Relaxed structures from a DFT study of Si on In's site in InP (F-43m)

They can include metastable forms, forms that only their symmetry keeps from distorting, and reference structures, such as a clean host or a free molecule. Many lattices were held, and may come from another functional. Learned potentials proposed many of the starting structures, and made any amorphous part.

A supercell with the defect (107 In, 108 P and 1 Si atoms, charge +1), relaxed in r2SCAN:
216
Lattice="0 0 17.7201 0 17.7203 0 -17.7203 0 0" pbc="T T T"
In -5.906 0.001 0
In -8.882 2.933 0.001
In -2.932 2.932 -0.001
In -14.766 2.968 -0.001
In -5.906 5.906 0.002
In -0.002 5.905 0
In -14.766 8.845 0
In -8.881 8.881 0
In -2.933 8.882 0.001
In -5.906 11.814 -0.002
In -11.851 11.851 0.027
Si -14.766 14.766 0.002
In -8.845 14.766 0.001
In -2.969 14.766 -0.001
In -17.682 17.681 0.029
P -16.093 13.44 1.327
P -13.441 16.093 1.326
P -10.378 1.435 1.466
P -16.241 1.486 1.473
P -4.429 1.476 1.474
P -13.289 4.432 1.479
P -7.394 4.419 1.47
P -1.476 4.428 1.474
P -16.245 7.381 1.477
P -10.338 7.384 1.475
P -4.419 7.394 1.47
P -13.292 10.327 1.473
P -7.384 10.338 1.475
P -1.435 10.378 1.466
P -10.328 13.292 1.474
P -4.432 13.289 1.479
P -7.382 16.245 1.477
P -1.486 16.241 1.473
In -11.818 2.945 2.948
In -17.715 8.869 2.948
In -2.945 11.818 2.948
In -14.738 11.851 2.914
In -11.851 14.737 2.914
In -17.682 14.798 2.916
In -14.798 17.682 2.915
In -8.87 17.714 2.948
In -2.96 0.007 2.959
In -5.909 2.954 2.951
In -0.007 2.959 2.959
In -14.767 5.907 2.954
In -8.859 5.902 2.951
In -2.953 5.909 2.951
In -11.809 8.856 2.96
In -5.902 8.859 2.951
In -8.856 11.808 2.96
In -5.907 14.767 2.954
P -13.301 1.435 4.388
P -7.391 1.47 4.423
P -1.478 1.478 4.431
P -16.241 4.428 4.428
P -10.343 4.423 4.424
P -4.431 4.431 4.427
P -13.292 7.384 4.429
P -7.383 7.383 4.426
P -1.47 7.39 4.423
P -10.336 10.336 4.431
P -4.424 10.343 4.424
P -16.233 10.378 4.389
P -13.293 13.292 4.438
P -7.384 13.292 4.429
P -1.436 13.301 4.388
P -16.241 16.24 4.44
P -10.378 16.232 4.389
P -4.428 16.241 4.428
In -5.91 -0.002 5.905
In -0.006 0.006 5.911
In -14.767 2.933 5.887
In -8.861 2.952 5.903
In -2.956 2.956 5.909
In -11.815 5.905 5.907
In -5.907 5.907 5.906
In 0.001 5.909 5.905
In -14.767 8.88 5.885
In -8.857 8.857 5.908
In -2.952 8.861 5.903
In -17.714 11.82 5.897
In -11.809 11.808 5.911
In -5.905 11.815 5.907
In -14.766 14.766 5.92
In -8.88 14.767 5.885
In -2.933 14.767 5.887
In -11.82 17.714 5.898
P -16.242 1.476 7.382
P -10.343 1.471 7.377
P -4.431 1.473 7.383
P -13.297 4.419 7.372
P -7.386 4.428 7.381
P -1.473 4.43 7.383
P -16.237 7.394 7.373
P -10.34 7.384 7.384
P -4.428 7.385 7.381
P -13.293 10.338 7.381
P -7.384 10.34 7.384
P -1.471 10.343 7.377
P -16.245 13.289 7.385
P -10.338 13.292 7.381
P -4.419 13.297 7.372
P -13.289 16.245 7.385
P -7.394 16.236 7.373
P -1.476 16.242 7.382
In -14.766 0.001 8.86
In -17.718 2.954 8.863
In -11.818 2.954 8.858
In -5.906 2.954 8.858
In -14.766 5.906 8.861
In -8.861 5.906 8.86
In -2.954 5.906 8.858
In -11.818 8.861 8.863
In -5.905 8.861 8.86
In 0.002 8.861 8.857
In -14.766 11.814 8.858
In -8.861 11.818 8.863
In -2.954 11.818 8.858
In -11.814 14.766 8.859
In -5.906 14.765 8.861
In -0.001 14.766 8.86
In -8.862 17.718 8.858
In -2.955 17.718 8.863
P -13.293 1.476 10.339
P -7.383 1.474 10.337
P -1.471 1.471 10.343
P -16.236 4.419 10.348
P -10.341 4.431 10.336
P -4.429 4.429 10.338
P -13.298 7.394 10.348
P -7.385 7.385 10.338
P -1.474 7.383 10.336
P -16.242 10.338 10.338
P -10.343 10.342 10.342
P -4.431 10.341 10.336
P -13.289 13.289 10.336
P -7.394 13.298 10.348
P -1.476 13.293 10.339
P -16.245 16.245 10.334
P -10.338 16.241 10.338
P -4.419 16.236 10.348
In -11.809 0.007 11.808
In -14.768 2.933 11.835
In -8.859 2.957 11.811
In -2.952 2.951 11.814
In -17.716 5.903 11.814
In -11.817 5.91 11.814
In -5.907 5.908 11.812
In -14.766 8.88 11.836
In -8.863 8.863 11.817
In -2.957 8.859 11.811
In -11.818 11.817 11.82
In -5.91 11.816 11.814
In -0.007 11.809 11.808
In -14.768 14.768 11.799
In -8.88 14.765 11.836
In -2.933 14.768 11.835
In -17.715 17.715 11.822
In -5.903 17.716 11.814
P -16.234 1.435 13.332
P -10.336 1.478 13.289
P -4.424 1.472 13.296
P -13.293 4.428 13.291
P -7.383 4.431 13.293
P -1.472 4.424 13.296
P -16.242 7.385 13.291
P -10.344 7.39 13.296
P -4.431 7.383 13.293
P -7.39 10.343 13.296
P -1.478 10.336 13.289
P -13.301 10.378 13.331
P -16.241 13.293 13.281
P -10.379 13.3 13.331
P -4.428 13.292 13.291
P -13.293 16.24 13.281
P -7.385 16.241 13.291
P -1.435 16.234 13.332
In -8.854 0.006 14.76
In -17.715 2.946 14.771
In -11.808 2.959 14.761
In -5.905 2.953 14.769
In -14.767 5.907 14.765
In -8.862 5.909 14.768
In -2.954 5.905 14.769
In -11.82 8.867 14.771
In -5.909 8.862 14.768
In -0.007 8.854 14.76
In -8.867 11.82 14.771
In -2.959 11.808 14.761
In -14.798 11.85 14.805
In -17.682 14.736 14.805
In -11.851 14.797 14.805
In -5.907 14.767 14.766
In -14.736 17.681 14.805
In -2.947 17.715 14.771
P -13.293 1.486 16.245
P -7.385 1.476 16.245
P -16.245 4.433 16.242
P -10.338 4.428 16.245
P -4.419 4.419 16.25
P -13.289 7.381 16.242
P -7.394 7.394 16.25
P -1.476 7.385 16.245
P -16.241 10.327 16.246
P -4.428 10.338 16.245
P -7.381 13.289 16.242
P -1.486 13.293 16.246
P -10.327 16.241 16.246
P -4.433 16.245 16.242
P -1.435 1.435 16.253
P -10.377 10.377 16.252
P -13.441 13.441 16.395
P -16.091 16.091 16.396
In -11.814 5.905 17.718
In -17.682 11.851 17.689
In -11.851 17.682 17.689
